Relaxed structures from a DFT study of B on C's site at the quadruple Shockley stacking fault (4,4) on (0001) in SiC (P63mc); 4H polytype

They can include metastable forms, forms that only their symmetry keeps from distorting, and reference structures, such as a clean host or a free molecule. Many lattices were held, and may come from another functional. Learned potentials proposed many of the starting structures, and made any amorphous part.

A periodic cell with the fault and a point defect at one site (1 B, 143 C and 144 Si atoms, charge -1), relaxed in r2SCAN:
288
Lattice="9.2277 -5.3276 0 0 10.6552 0 0 0 30.1986" pbc="T T T"
Si 4.613 -2.664 0.007
Si 7.689 -2.664 0.007
Si 0 0 0.008
Si 3.076 0 0.007
Si 6.151 0 0.007
Si 1.538 2.663 0.007
Si 4.614 2.664 0.007
Si 7.689 2.663 0.007
Si 0 5.327 0.007
Si 3.076 5.327 0.007
Si 6.151 5.327 0.007
Si 1.538 7.991 0.007
C 4.613 -2.664 1.896
C 7.689 -2.664 1.896
C 0 0 1.896
C 3.076 0 1.896
C 6.151 0 1.895
C 1.538 2.663 1.896
C 4.614 2.663 1.896
C 7.689 2.663 1.896
C 0 5.327 1.896
C 3.076 5.327 1.895
C 6.151 5.327 1.896
C 1.538 7.991 1.896
Si 6.151 -3.552 2.526
Si 1.538 -0.888 2.526
Si 4.614 -0.888 2.525
Si 7.689 -0.888 2.525
Si 0 1.776 2.526
Si 3.076 1.776 2.526
Si 6.151 1.775 2.525
Si 1.538 4.44 2.525
Si 4.613 4.44 2.525
Si 7.689 4.439 2.526
Si 0 7.103 2.526
Si 3.076 7.102 2.525
C 6.151 -3.552 4.406
C 1.538 -0.889 4.405
C 4.615 -0.888 4.405
C 7.689 -0.887 4.405
C 0 1.776 4.405
C 3.076 1.776 4.406
C 6.151 1.774 4.405
C 1.539 4.44 4.405
C 4.612 4.439 4.405
C 7.689 4.439 4.405
C 0 7.102 4.406
C 3.076 7.102 4.405
Si 7.689 -4.44 5.044
Si 3.078 -1.778 5.041
Si 6.152 -1.776 5.045
Si 1.538 0.888 5.044
Si 4.613 0.887 5.045
Si 7.689 0.888 5.045
Si 6.149 3.55 5.041
Si 0 3.554 5.041
Si 3.075 3.551 5.045
Si 1.538 6.215 5.045
Si 4.614 6.215 5.045
Si 0 8.878 5.044
C 7.689 -4.44 6.927
C 3.081 -1.78 6.922
C 6.153 -1.777 6.932
C 1.538 0.888 6.927
C 4.612 0.886 6.932
C 7.689 0.889 6.932
C 6.146 3.548 6.922
C 0 3.558 6.922
C 3.074 3.551 6.932
C 1.538 6.217 6.932
C 4.615 6.214 6.932
C 0 8.879 6.927
Si 6.154 -3.554 7.566
Si 1.544 -0.892 7.557
Si 4.614 -0.89 7.564
Si 7.691 -0.887 7.564
Si 0 1.783 7.557
Si 3.073 1.774 7.566
Si 6.15 1.776 7.564
Si 1.536 4.44 7.564
Si 4.613 4.437 7.564
Si 7.683 4.435 7.557
Si 0 7.106 7.566
Si 3.077 7.104 7.564
C 6.153 -3.553 9.447
C 1.551 -0.896 9.419
C 4.615 -0.89 9.445
C 7.69 -0.886 9.445
C 0 1.791 9.419
C 3.074 1.774 9.447
C 6.149 1.774 9.445
C 1.537 4.442 9.445
C 4.611 4.438 9.445
C 7.676 4.431 9.419
C 0 7.105 9.447
C 3.078 7.102 9.445
Si 4.615 -2.665 10.079
Si 7.695 -2.666 10.08
Si 0 -0.001 10.056
Si 3.072 -0.004 10.08
Si 6.151 -0.001 10.078
Si 1.532 2.662 10.08
Si 4.612 2.662 10.079
Si 7.688 2.668 10.08
Si 0 5.329 10.079
Si 3.076 5.327 10.078
Si 6.155 5.323 10.08
Si 1.539 7.996 10.08
C 4.611 -2.663 11.964
C 7.672 -2.64 11.965
B -0.001 -0.001 11.964
C 3.105 0.002 11.965
C 6.151 -0.001 11.965
C 7.677 2.636 11.965
C 1.555 2.688 11.965
C 4.615 2.665 11.964
C 0 5.325 11.964
C 3.075 5.327 11.965
C 6.122 5.33 11.965
C 1.55 7.964 11.965
Si 7.672 -4.43 12.595
Si 3.07 -1.773 12.584
Si 6.146 -1.77 12.586
Si 1.555 0.897 12.595
Si 4.622 0.889 12.586
Si 7.686 0.88 12.586
Si 0 3.545 12.584
Si 3.081 3.558 12.586
Si 6.156 3.554 12.584
Si 1.541 6.208 12.586
Si 4.605 6.216 12.586
Si 0 8.859 12.595
C 7.671 -4.43 14.504
C 3.073 -1.775 14.478
C 6.147 -1.775 14.481
C 1.555 0.898 14.504
C 4.617 0.891 14.481
C 7.69 0.883 14.481
C -0.001 3.549 14.478
C 3.08 3.553 14.481
C 6.154 3.552 14.478
C 1.537 6.21 14.481
C 4.61 6.218 14.481
C -0.001 8.858 14.504
Si 6.147 -3.55 15.114
Si 1.532 -0.885 15.102
Si 4.611 -0.886 15.104
Si 7.688 -0.892 15.104
Si -0.001 1.77 15.102
Si 3.08 1.778 15.114
Si 6.155 1.776 15.104
Si 1.538 4.436 15.104
Si 4.616 4.442 15.104
Si 7.694 4.442 15.102
Si -0.001 7.098 15.114
Si 3.072 7.104 15.104
C 6.144 -3.548 17.013
C 1.538 -0.889 17.006
C 4.612 -0.886 17.004
C 7.688 -0.891 17.004
C -0.001 1.776 17.006
C 3.082 1.779 17.013
C 6.154 1.776 17.004
C 1.539 4.437 17.005
C 4.615 4.441 17.004
C 7.689 4.439 17.006
C 0 7.095 17.013
C 3.073 7.103 17.004
Si 7.688 -4.439 17.621
Si 3.074 -1.775 17.622
Si 6.149 -1.775 17.625
Si 1.539 0.888 17.621
Si 4.616 0.889 17.625
Si 7.689 0.885 17.625
Si -0.001 3.549 17.622
Si 3.078 3.552 17.625
Si 6.153 3.552 17.622
Si 1.537 6.212 17.625
Si 4.611 6.217 17.625
Si 0 8.877 17.621
C 7.689 -4.44 19.515
C 3.076 -1.776 19.516
C 6.151 -1.775 19.518
C 1.538 0.888 19.515
C 4.615 0.887 19.518
C 7.688 0.887 19.517
C 0 3.552 19.516
C 3.076 3.553 19.518
C 6.151 3.551 19.516
C 1.538 6.214 19.518
C 4.612 6.215 19.517
C 0 8.879 19.515
Si 4.613 -2.664 20.138
Si 7.689 -2.664 20.137
Si 0 0 20.136
Si 3.075 0 20.137
Si 6.151 0 20.14
Si 1.538 2.663 20.137
Si 4.614 2.664 20.138
Si 7.689 2.664 20.137
Si 0 5.327 20.138
Si 3.076 5.327 20.14
Si 6.151 5.327 20.137
Si 1.538 7.991 20.137
C 4.614 -2.664 22.029
C 7.69 -2.664 22.029
C 0 0 22.028
C 3.076 0 22.029
C 6.152 0 22.031
C 1.538 2.664 22.029
C 4.614 2.664 22.029
C 7.689 2.664 22.029
C 0 5.327 22.029
C 3.076 5.327 22.031
C 6.151 5.327 22.029
C 1.538 7.991 22.029
Si 6.152 -3.552 22.651
Si 1.538 -0.888 22.651
Si 4.613 -0.888 22.652
Si 7.69 -0.888 22.652
Si 0 1.775 22.651
Si 3.075 1.776 22.651
Si 6.152 1.776 22.652
Si 1.538 4.439 22.652
Si 4.614 4.439 22.652
Si 7.69 4.44 22.651
Si 0 7.103 22.651
Si 3.076 7.103 22.652
C 6.152 -3.552 24.54
C 1.538 -0.888 24.54
C 4.614 -0.888 24.54
C 7.69 -0.888 24.541
C 0 1.776 24.54
C 3.076 1.776 24.54
C 6.151 1.776 24.541
C 1.538 4.44 24.541
C 4.614 4.44 24.541
C 7.689 4.44 24.54
C 0 7.103 24.54
C 3.076 7.104 24.541
Si 7.69 -4.44 25.17
Si 3.076 -1.776 25.17
Si 6.152 -1.776 25.17
Si 1.538 0.888 25.17
Si 4.613 0.888 25.17
Si 7.69 0.888 25.17
Si 0 3.551 25.17
Si 3.075 3.552 25.17
Si 6.152 3.552 25.17
Si 1.538 6.216 25.17
Si 4.614 6.216 25.17
Si 0 8.879 25.17
C 7.689 -4.44 27.062
C 3.076 -1.776 27.062
C 6.152 -1.776 27.062
C 1.538 0.888 27.062
C 4.614 0.888 27.062
C 7.689 0.888 27.063
C 0 3.551 27.062
C 3.076 3.552 27.062
C 6.152 3.552 27.062
C 1.538 6.215 27.062
C 4.613 6.215 27.062
C 0 8.879 27.062
Si 6.151 -3.552 27.687
Si 1.538 -0.888 27.687
Si 4.613 -0.888 27.687
Si 7.69 -0.888 27.687
Si 0 1.776 27.688
Si 3.076 1.776 27.687
Si 6.151 1.776 27.687
Si 1.538 4.439 27.687
Si 4.614 4.439 27.687
Si 7.689 4.439 27.688
Si 0 7.103 27.687
Si 3.076 7.103 27.687
C 6.151 -3.552 29.571
C 1.538 -0.888 29.572
C 4.613 -0.888 29.571
C 7.689 -0.888 29.571
C 0 1.776 29.572
C 3.076 1.776 29.572
C 6.152 1.776 29.571
C 1.538 4.439 29.571
C 4.614 4.439 29.571
C 7.689 4.439 29.572
C 0 7.103 29.572
C 3.076 7.103 29.571

A periodic cell with the fault and a point defect at one site (1 B, 143 C and 144 Si atoms, charge -1), relaxed in r2SCAN:
288
Lattice="9.2277 -5.3276 0 0 10.6552 0 0 0 30.1986" pbc="T T T"
Si 7.682 -2.663 0.005
Si 0.006 0.004 0.005
Si 3.077 -0.021 0.014
Si 6.147 0.004 0.005
Si 9.223 0.008 0.005
Si 1.52 2.675 0.014
Si 4.633 2.675 0.013
Si 7.699 2.665 0.005
Si 3.076 5.321 0.005
Si 6.158 5.336 0.004
Si 1.535 7.983 0.005
Si 4.618 7.984 0.004
C 7.686 -2.662 1.904
C 0.004 0.002 1.905
C 3.077 -0.02 1.926
C 6.149 0.002 1.906
C 9.225 0.003 1.904
C 1.521 2.675 1.926
C 4.633 2.675 1.926
C 7.695 2.666 1.905
C 3.077 5.324 1.906
C 6.157 5.331 1.904
C 1.538 7.987 1.905
C 4.615 7.987 1.904
Si 6.153 -3.552 2.524
Si 4.612 -0.892 2.527
Si 7.687 -0.886 2.521
Si -0.001 1.781 2.527
Si 3.077 1.776 2.501
Si 6.155 1.78 2.527
Si 1.534 4.439 2.527
Si 4.62 4.44 2.527
Si 7.694 4.442 2.521
Si 0.001 7.104 2.524
Si 3.077 7.1 2.521
Si 1.542 9.764 2.527
C 6.153 -3.552 4.417
C 9.224 -3.554 4.421
C 4.618 -0.891 4.42
C 7.691 -0.888 4.416
C 3.077 1.776 4.41
C 6.156 1.774 4.42
C 1.538 4.444 4.421
C 4.615 4.444 4.421
C 7.69 4.44 4.416
C 0.001 7.103 4.418
C 3.077 7.104 4.416
C 1.535 9.765 4.421
Si 3.076 -1.775 5.041
Si 6.154 -1.776 5.043
Si 1.54 0.889 5.038
Si 4.613 0.889 5.038
Si 7.691 0.887 5.043
Si 0.001 3.551 5.041
Si 3.077 3.55 5.038
Si 6.152 3.552 5.041
Si 1.539 6.217 5.044
Si 4.614 6.217 5.043
Si 7.689 6.215 5.043
Si -0.001 8.879 5.043
C 3.077 -1.776 6.94
C 6.154 -1.776 6.941
C 1.539 0.888 6.938
C 4.614 0.888 6.938
C 7.691 0.887 6.941
C 0.001 3.552 6.94
C 3.077 3.551 6.938
C 6.152 3.552 6.94
C 1.539 6.217 6.941
C 4.614 6.217 6.941
C 7.689 6.215 6.941
C -0.001 8.879 6.941
Si 6.152 -3.552 7.56
Si 1.538 -0.888 7.558
Si 4.615 -0.888 7.558
Si 7.691 -0.888 7.56
Si 0.001 1.775 7.558
Si 3.077 1.776 7.557
Si 6.152 1.775 7.558
Si 1.539 4.44 7.558
Si 4.614 4.44 7.558
Si 7.69 4.439 7.56
Si 0.001 7.104 7.56
Si 3.077 7.104 7.56
C 1.538 -0.888 9.449
C 4.615 -0.888 9.45
C 0.001 1.775 9.45
C 3.076 1.776 9.449
C 6.152 1.776 9.449
C 1.539 4.44 9.449
C 4.614 4.44 9.45
C 6.152 -3.552 9.451
C 7.691 -0.888 9.451
C 7.69 4.439 9.451
C 0 7.103 9.451
C 3.077 7.104 9.451
Si 4.615 -2.664 10.074
Si 7.691 -2.664 10.073
Si 0.001 0 10.073
Si 3.077 0 10.072
Si 6.152 0 10.073
Si 1.539 2.664 10.072
Si 4.614 2.664 10.072
Si 7.69 2.663 10.074
Si 0.001 5.327 10.073
Si 3.076 5.327 10.073
Si 6.152 5.327 10.073
Si 1.538 7.992 10.073
C 4.614 -2.663 11.963
C 7.69 -2.664 11.963
C 0 0 11.963
C 3.076 0 11.962
C 6.152 0 11.963
C 1.538 2.664 11.962
C 4.614 2.664 11.962
C 7.69 2.664 11.963
C 0.001 5.328 11.963
C 3.076 5.328 11.963
C 6.152 5.328 11.963
C 1.538 7.992 11.963
Si 7.69 -4.44 12.587
Si 3.076 -1.776 12.587
Si 6.153 -1.776 12.587
Si 1.538 0.888 12.587
Si 4.614 0.888 12.587
Si 7.69 0.888 12.587
Si 0.001 3.552 12.587
Si 3.076 3.552 12.587
Si 6.152 3.552 12.587
Si 1.539 6.216 12.587
Si 4.614 6.216 12.587
Si 0 8.879 12.588
C 7.69 -4.439 14.474
C 3.076 -1.775 14.474
C 6.153 -1.775 14.474
C 1.539 0.888 14.474
C 4.614 0.889 14.474
C 7.69 0.888 14.474
C 0.001 3.552 14.474
C 3.076 3.552 14.474
C 6.152 3.552 14.474
C 1.539 6.216 14.474
C 4.614 6.216 14.474
C 0 8.88 14.474
Si 6.152 -3.551 15.106
Si 1.538 -0.887 15.106
Si 4.614 -0.887 15.106
Si 7.691 -0.887 15.106
Si 0.001 1.776 15.106
Si 3.076 1.777 15.106
Si 6.152 1.776 15.106
Si 1.538 4.44 15.106
Si 4.614 4.44 15.106
Si 7.69 4.44 15.106
Si 0.001 7.104 15.106
Si 3.076 7.104 15.106
C 6.152 -3.551 16.997
C 1.538 -0.887 16.997
C 4.614 -0.887 16.996
C 7.69 -0.887 16.997
C 0 1.777 16.996
C 3.076 1.777 16.997
C 6.152 1.777 16.996
C 1.538 4.44 16.997
C 4.614 4.44 16.997
C 7.69 4.44 16.997
C 0 7.104 16.997
C 3.076 7.104 16.997
Si 7.69 -4.439 17.624
Si 3.076 -1.775 17.624
Si 6.152 -1.775 17.624
Si 1.538 0.889 17.624
Si 4.614 0.889 17.624
Si 7.69 0.889 17.624
Si 0 3.552 17.624
Si 3.076 3.553 17.624
Si 6.152 3.553 17.624
Si 1.538 6.216 17.624
Si 4.614 6.216 17.624
Si 0.001 8.88 17.624
C 7.69 -4.439 19.507
C 3.076 -1.776 19.507
C 6.151 -1.775 19.507
C 1.538 0.889 19.507
C 4.614 0.889 19.507
C 7.689 0.889 19.507
C -0.001 3.552 19.507
C 3.076 3.552 19.507
C 6.152 3.553 19.507
C 1.537 6.216 19.507
C 4.614 6.216 19.507
C 0 8.88 19.507
Si 4.613 -2.664 20.139
Si 7.689 -2.663 20.139
Si 0 0.001 20.139
Si 3.076 0 20.139
Si 6.151 0.001 20.139
Si 9.227 0.001 20.139
Si 1.538 2.665 20.139
Si 4.614 2.665 20.139
Si 7.69 2.665 20.139
Si 3.076 5.328 20.139
Si 6.152 5.329 20.138
Si 1.538 7.991 20.139
C 7.688 -2.663 22.02
C 0 0 22.02
C 3.075 0 22.019
C 6.151 0 22.02
C 9.226 0.001 22.02
C 1.537 2.664 22.019
C 4.614 2.664 22.019
C 7.69 2.665 22.02
C 3.075 5.328 22.021
C 6.153 5.328 22.02
C 1.538 7.99 22.02
C 4.613 7.99 22.02
Si 6.151 -3.552 22.654
Si 9.226 -3.551 22.652
Si 4.613 -0.889 22.652
Si 7.689 -0.888 22.654
Si 3.076 1.776 22.654
Si 6.152 1.777 22.652
Si 1.536 4.44 22.652
Si 4.615 4.44 22.652
Si 7.69 4.44 22.654
Si 0 7.104 22.654
Si 3.076 7.103 22.654
Si 1.538 9.766 22.652
C 6.152 -3.552 24.534
C 9.224 -3.55 24.529
C 4.614 -0.891 24.529
C 7.689 -0.888 24.535
C 3.075 1.776 24.531
C 6.155 1.777 24.529
C 1.535 4.441 24.529
C 4.617 4.442 24.529
C 7.69 4.44 24.535
C 0 7.104 24.534
C 3.076 7.103 24.535
C 1.538 9.764 24.529
Si 7.69 -4.44 25.174
Si 3.076 -1.775 25.174
Si 6.151 -1.776 25.173
Si 1.533 0.885 25.166
Si 4.619 0.885 25.166
Si 7.69 0.888 25.174
Si 0.001 3.551 25.173
Si 3.076 3.558 25.166
Si 6.151 3.551 25.173
Si 1.538 6.215 25.174
Si 4.614 6.215 25.174
Si 0 8.879 25.174
C 1.525 0.881 27.036
C 4.627 0.881 27.036
C 3.076 3.566 27.036
C 3.076 -1.775 27.062
C 6.153 -1.777 27.06
C 7.692 0.887 27.06
C 0.001 3.551 27.062
C 6.151 3.551 27.062
C 1.538 6.217 27.06
C 4.615 6.217 27.061
C 7.688 6.215 27.06
C -0.001 8.878 27.061
Si 6.152 -3.552 27.692
Si 1.538 -0.883 27.694
Si 4.615 -0.883 27.694
Si 7.691 -0.889 27.692
Si 0.004 1.773 27.694
Si 3.076 1.776 27.673
Si 6.149 1.773 27.694
Si 1.543 4.438 27.694
Si 4.609 4.438 27.694
Si 7.689 4.439 27.692
Si 0 7.103 27.692
Si 3.076 7.104 27.692
C 6.153 -3.551 29.576
C 9.199 -3.549 29.578
C 4.627 -0.915 29.578
C 7.688 -0.886 29.577
B 3.077 1.776 29.581
C 6.182 1.779 29.578
C 7.693 4.441 29.577
C 1.521 4.464 29.578
C 4.632 4.465 29.578
C 0.001 7.104 29.576
C 3.076 7.101 29.577
C 1.526 9.74 29.578

A periodic cell with the fault and a point defect at one site (1 B, 143 C and 144 Si atoms, charge -1), relaxed in r2SCAN:
288
Lattice="9.2277 -5.3276 0 0 10.6552 0 0 0 30.1986" pbc="T T T"
Si 4.618 -2.665 0.01
Si 7.698 -2.664 0.012
Si 3.072 -0.006 0.012
Si 6.152 0.001 0.011
Si 1.53 2.664 0.012
Si 4.611 2.662 0.011
Si 7.687 2.671 0.012
Si 0 5.332 0.011
Si 3.076 5.328 0.011
Si 6.157 5.322 0.012
Si 1.542 7.999 0.012
C 4.619 -2.666 1.902
C 7.681 -2.635 1.902
B 0 0 1.905
C 3.106 -0.006 1.902
C 6.152 0 1.902
C 7.67 2.642 1.902
C 1.548 2.692 1.902
C 4.61 2.662 1.902
C 0 5.333 1.902
C 3.076 5.328 1.902
C 6.123 5.322 1.902
C 1.559 7.97 1.902
Si 6.161 -3.556 2.518
Si 1.555 -0.897 2.536
Si 4.623 -0.89 2.522
Si 7.688 -0.879 2.522
Si 0 1.795 2.536
Si 3.068 1.772 2.518
Si 6.146 1.77 2.522
Si 1.54 4.449 2.522
Si 4.606 4.437 2.522
Si 7.674 4.431 2.536
Si 0.001 7.114 2.518
Si 3.083 7.098 2.522
C 6.155 -3.553 4.413
C 1.557 -0.898 4.442
C 4.618 -0.891 4.416
C 7.691 -0.882 4.417
C 0.001 1.797 4.442
C 3.074 1.775 4.413
C 6.147 1.774 4.416
C 1.537 4.445 4.417
C 4.61 4.437 4.416
C 7.672 4.43 4.442
C 0 7.107 4.413
C 3.081 7.102 4.416
Si 7.695 -4.442 5.04
Si 6.156 -1.777 5.04
Si 1.534 0.886 5.04
Si 4.612 0.885 5.04
Si 7.689 0.892 5.04
Si 3.072 3.551 5.04
Si 1.539 6.22 5.04
Si 4.617 6.213 5.04
Si 0.001 8.885 5.04
Si 3.082 -1.779 5.051
Si 6.147 3.549 5.051
Si 0.001 3.558 5.051
C 7.69 -4.439 6.943
C 3.084 -1.78 6.949
C 6.155 -1.776 6.94
C 1.539 0.888 6.943
C 4.613 0.886 6.94
C 7.689 0.891 6.94
C 6.145 3.548 6.949
C 0.001 3.56 6.949
C 3.074 3.552 6.94
C 1.54 6.218 6.94
C 4.616 6.213 6.94
C 0.001 8.879 6.943
Si 6.154 -3.553 7.559
Si 1.54 -0.889 7.558
Si 4.617 -0.89 7.561
Si 7.69 -0.885 7.561
Si 0.001 1.778 7.558
Si 3.075 1.775 7.559
Si 6.15 1.775 7.561
Si 1.538 4.443 7.561
Si 4.612 4.438 7.561
Si 7.689 4.439 7.557
Si 0.001 7.106 7.559
Si 3.079 7.102 7.561
C 6.152 -3.552 9.452
C 1.539 -0.888 9.452
C 4.616 -0.888 9.454
C 7.689 -0.887 9.454
C 0 1.776 9.452
C 3.077 1.776 9.452
C 6.152 1.774 9.454
C 1.539 4.441 9.454
C 4.613 4.44 9.454
C 7.69 4.439 9.452
C 0 7.103 9.452
C 3.077 7.102 9.454
Si 4.615 -2.664 10.074
Si 7.69 -2.664 10.074
Si 0 0 10.073
Si 3.076 0 10.073
Si 6.152 0 10.076
Si 1.538 2.664 10.074
Si 4.614 2.664 10.074
Si 7.69 2.664 10.073
Si 0 5.328 10.074
Si 3.076 5.328 10.076
Si 6.152 5.327 10.073
Si 1.539 7.991 10.074
C 4.614 -2.664 11.966
C 7.69 -2.664 11.966
C 0 0 11.965
C 3.076 0 11.966
C 6.152 0 11.967
C 1.539 2.664 11.966
C 4.614 2.664 11.966
C 7.69 2.664 11.966
C 0 5.328 11.966
C 3.076 5.328 11.967
C 6.152 5.328 11.966
C 1.538 7.991 11.966
Si 7.69 -4.44 12.588
Si 3.076 -1.776 12.588
Si 6.152 -1.776 12.589
Si 1.538 0.888 12.588
Si 4.614 0.888 12.589
Si 7.69 0.888 12.589
Si 0 3.552 12.588
Si 3.076 3.552 12.589
Si 6.152 3.552 12.588
Si 1.538 6.216 12.589
Si 4.615 6.215 12.589
Si 0 8.879 12.588
C 7.69 -4.44 14.477
C 3.076 -1.776 14.477
C 6.152 -1.776 14.478
C 1.538 0.888 14.477
C 4.614 0.888 14.478
C 7.69 0.888 14.478
C 0 3.552 14.477
C 3.076 3.552 14.477
C 6.152 3.552 14.477
C 1.538 6.216 14.478
C 4.614 6.216 14.477
C 0 8.879 14.477
Si 6.152 -3.552 15.107
Si 1.538 -0.888 15.107
Si 4.614 -0.888 15.107
Si 7.69 -0.888 15.107
Si 0 1.776 15.107
Si 3.076 1.776 15.107
Si 6.152 1.776 15.107
Si 1.538 4.44 15.107
Si 4.614 4.44 15.107
Si 7.69 4.44 15.107
Si 0 7.104 15.107
Si 3.076 7.104 15.107
C 6.152 -3.552 16.999
C 1.538 -0.888 16.999
C 4.614 -0.888 16.999
C 7.69 -0.888 16.999
C 0 1.776 16.999
C 3.076 1.776 16.999
C 6.152 1.776 16.999
C 1.538 4.44 16.999
C 4.614 4.44 16.999
C 7.69 4.44 16.999
C 0 7.104 17
C 3.076 7.104 16.999
Si 7.69 -4.44 17.625
Si 3.076 -1.776 17.625
Si 6.152 -1.776 17.625
Si 1.538 0.888 17.625
Si 4.614 0.888 17.625
Si 7.69 0.888 17.625
Si 0 3.552 17.625
Si 3.076 3.552 17.625
Si 6.152 3.552 17.625
Si 1.538 6.216 17.625
Si 4.614 6.216 17.625
Si 0 8.88 17.625
C 7.69 -4.439 19.51
C 3.076 -1.775 19.51
C 6.152 -1.776 19.509
C 1.538 0.888 19.51
C 4.614 0.889 19.509
C 7.69 0.888 19.509
C 0 3.552 19.51
C 3.076 3.552 19.509
C 6.152 3.552 19.51
C 1.538 6.216 19.509
C 4.614 6.216 19.509
C 0 8.88 19.51
Si 4.614 -2.663 20.139
Si 7.69 -2.664 20.139
Si 0 0 20.139
Si 3.076 0.001 20.139
Si 6.152 0 20.138
Si 1.538 2.664 20.139
Si 4.614 2.664 20.139
Si 7.69 2.664 20.139
Si 0 5.328 20.139
Si 3.076 5.328 20.138
Si 6.152 5.328 20.139
Si 1.538 7.992 20.139
C 4.614 -2.663 22.022
C 7.69 -2.663 22.022
C 0 0 22.022
C 3.076 0.001 22.022
C 6.152 0.001 22.021
C 1.538 2.664 22.022
C 4.614 2.665 22.022
C 7.69 2.664 22.022
C 0 5.328 22.022
C 3.076 5.328 22.021
C 6.152 5.328 22.022
C 1.538 7.992 22.022
Si 6.151 -3.551 22.653
Si 1.538 -0.888 22.653
Si 4.615 -0.887 22.653
Si 7.689 -0.887 22.653
Si 0 1.776 22.653
Si 3.077 1.777 22.653
Si 6.152 1.776 22.653
Si 1.539 4.44 22.653
Si 4.613 4.441 22.653
Si 7.69 4.44 22.653
Si 0 7.103 22.653
Si 3.076 7.103 22.653
C 6.152 -3.551 24.534
C 1.539 -0.888 24.533
C 4.615 -0.887 24.533
C 7.689 -0.886 24.533
C 0 1.777 24.533
C 3.077 1.777 24.534
C 6.152 1.775 24.533
C 1.539 4.441 24.533
C 4.613 4.441 24.533
C 7.689 4.44 24.533
C 0 7.103 24.534
C 3.077 7.103 24.533
Si 7.69 -4.439 25.171
Si 3.079 -1.777 25.169
Si 6.153 -1.775 25.173
Si 1.539 0.889 25.17
Si 4.614 0.888 25.173
Si 7.69 0.889 25.173
Si 0 3.555 25.169
Si 3.076 3.552 25.173
Si 6.149 3.551 25.169
Si 1.538 6.217 25.173
Si 4.615 6.216 25.173
Si 0 8.879 25.17
C 3.082 -1.778 27.049
C 6.146 3.549 27.049
C 0 3.559 27.05
C 7.69 -4.439 27.053
C 6.154 -1.776 27.06
C 1.538 0.889 27.053
C 4.613 0.887 27.06
C 7.69 0.89 27.06
C 3.074 3.552 27.059
C 1.539 6.218 27.06
C 4.615 6.215 27.059
C 0 8.88 27.053
Si 6.155 -3.553 27.693
Si 1.544 -0.891 27.682
Si 4.615 -0.889 27.691
Si 7.692 -0.886 27.691
Si 0 1.783 27.682
Si 3.073 1.775 27.693
Si 6.15 1.777 27.691
Si 1.537 4.442 27.691
Si 4.613 4.438 27.691
Si 7.684 4.437 27.682
Si 0 7.108 27.693
Si 3.078 7.105 27.691
C 1.551 -0.895 29.543
C 0 1.791 29.543
C 7.677 4.433 29.543
C 6.156 -3.553 29.574
C 4.617 -0.889 29.571
C 7.691 -0.884 29.571
C 3.073 1.774 29.574
C 6.149 1.775 29.571
C 1.538 4.443 29.571
C 4.612 4.438 29.571
C 0 7.108 29.574
C 3.079 7.103 29.571
Si 0 0 30.186
